Relaxed surfaces of InSc3O6 (Pcca)

Miller indices refer to the conventional cell with roughly a = 9.9 Å, b = 9.9 Å, c = 9.9 Å. A slab's termination, or an adsorbate's site, needn't be the most stable one. Unless it was free, the lattice is the bulk crystal's, which may come from another functional.

A (110) slab (16 In, 96 O and 48 Sc atoms), relaxed in r2SCAN with the first 67 atoms held:
160
Lattice="9.9192 0 0 0 14.0322 0 0 0 27.7823" pbc="T T F"
In 2.156 1.752 11.229
In 7.115 1.752 11.229
O 3.676 3.227 11.206
Sc 2.125 8.768 11.229
Sc 7.085 8.768 11.229
O 3.676 0.276 11.251
O 8.619 7.347 11.339
O 0.965 3.627 11.43
O 1.399 6.783 11.409
O 5.913 10.581 11.379
Sc 2.48 12.486 11.438
O 6.374 13.736 11.365
Sc 7.439 5.531 11.499
O 3.659 8.659 12.649
O 8.636 1.731 12.704
Sc 9.914 10.737 12.705
O 8.505 12.414 12.688
Sc 4.965 3.785 12.769
O 3.56 5.442 12.751
O 8.966 5.111 12.924
O 3.995 12.076 12.862
In 0 0 12.983
In 4.96 0 12.983
Sc 0 7.016 12.983
Sc 4.96 7.016 12.983
O 0.953 8.921 13.042
O 5.924 1.956 13.103
O 6.359 8.591 13.214
Sc 4.955 10.247 13.196
O 1.414 1.618 13.277
Sc 0.005 3.295 13.26
O 6.26 5.373 13.316
O 1.283 12.301 13.261
Sc 7.439 1.546 14.527
Sc 2.48 8.502 14.466
O 8.955 10.406 14.535
O 3.545 0.297 14.6
O 4.007 3.451 14.586
O 1.301 6.685 14.626
O 8.52 7.25 14.557
Sc 2.834 5.264 14.737
Sc 7.794 5.264 14.737
In 2.804 12.281 14.737
In 7.764 12.281 14.737
O 6.243 13.756 14.714
O 1.301 3.844 14.847
O 6.243 10.805 14.759
O 8.955 0.123 14.938
O 8.52 3.279 14.917
O 4.007 7.078 14.887
Sc 7.439 8.983 14.946
O 3.545 10.232 14.873
Sc 2.48 2.027 15.007
O 6.26 5.156 16.157
Sc 0.005 7.234 16.213
O 1.414 8.911 16.196
O 1.283 12.26 16.212
Sc 4.955 0.282 16.277
O 6.359 1.938 16.259
O 0.953 1.608 16.432
O 5.924 8.573 16.37
Sc 0 3.513 16.491
Sc 4.96 3.513 16.491
O 8.966 5.418 16.55
In 0 10.529 16.491
In 4.96 10.529 16.491
O 3.995 12.485 16.611
O 8.96 3.498 7.546
O 3.249 7.266 7.548
O 8.261 0.159 7.594
O 4.014 10.528 7.617
Sc 2.595 1.374 7.684
O 3.353 3.306 7.666
O 6.266 6.812 7.69
Sc 7.549 8.449 7.724
O 1.382 13.772 7.668
O 6.324 3.716 7.834
In 2.89 5.292 7.799
O 8.404 10.3 7.792
O 3.984 0.035 7.934
In 7.719 5.246 7.869
Sc 2.832 12.229 7.902
Sc 7.842 12.265 7.913
Sc 7.553 2.033 8.02
O 8.93 7.102 7.954
O 1.415 10.832 8.012
Sc 2.567 9.101 8.073
Sc 0.012 0.189 9.1
O 6.274 12.166 9.099
O 1.437 1.888 9.209
O 1.309 5.243 9.153
Sc 4.974 7.257 9.18
O 6.379 8.936 9.261
O 5.92 1.547 9.371
In 0.034 3.533 9.436
In 4.963 3.481 9.392
O 0.96 8.596 9.42
Sc 0.02 10.454 9.381
Sc 4.973 10.519 9.425
O 8.98 12.391 9.531
O 4.041 5.443 9.609
O 8.668 1.791 9.742
Sc 0.011 6.793 9.745
Sc 4.991 13.773 9.69
O 3.678 8.878 9.778
O 3.607 12.08 9.776
O 8.557 5.126 9.851
Sc 2.487 5.042 11.038
O 1.394 10.741 11.048
Sc 7.439 11.977 11.006
O 0.947 13.907 10.998
O 6.367 3.797 11.089
O 5.899 6.961 11.051
O 8.608 10.188 11.119
Sc 4.96 6.718 16.686
Sc 0.003 13.806 16.721
O 3.648 1.857 16.844
O 3.567 5.071 16.753
O 8.623 8.796 16.804
O 8.497 12.138 16.813
Sc 7.493 5.012 18.001
O 1.004 6.884 17.999
O 8.617 3.192 18.097
O 1.421 3.749 18.103
Sc 2.535 12.069 18.061
O 5.96 13.977 18.074
O 3.658 10.253 18.183
O 6.381 10.796 18.166
Sc 2.123 1.778 18.33
Sc 7.106 1.78 18.265
O 3.662 7.254 18.277
In 2.171 8.752 18.263
In 7.084 8.758 18.318
O 8.624 0.304 18.371
O 5.914 3.581 18.354
O 6.395 6.739 18.38
O 0.97 10.644 18.406
O 1.406 13.82 18.436
Sc 2.502 5.476 18.62
Sc 7.494 12.508 18.673
O 3.668 1.729 19.662
Sc 0.065 3.816 19.654
O 8.553 5.388 19.694
Sc 5.004 10.875 19.724
O 3.639 12.482 19.691
Sc 0.021 0.028 19.812
O 8.591 8.76 19.763
Sc 5.019 14.02 19.849
In 4.967 7.002 19.926
In 9.904 7 19.897
O 0.615 1.904 20.028
Sc 4.95 3.157 20.019
Sc 9.884 10.213 20.048
O 9.144 12.149 20.022
O 4.211 5.112 20.082
O 6.298 1.675 20.186
O 5.507 8.927 20.168
O 1.276 5.328 20.254
O 1.311 8.677 20.274
O 6.2 12.433 20.274
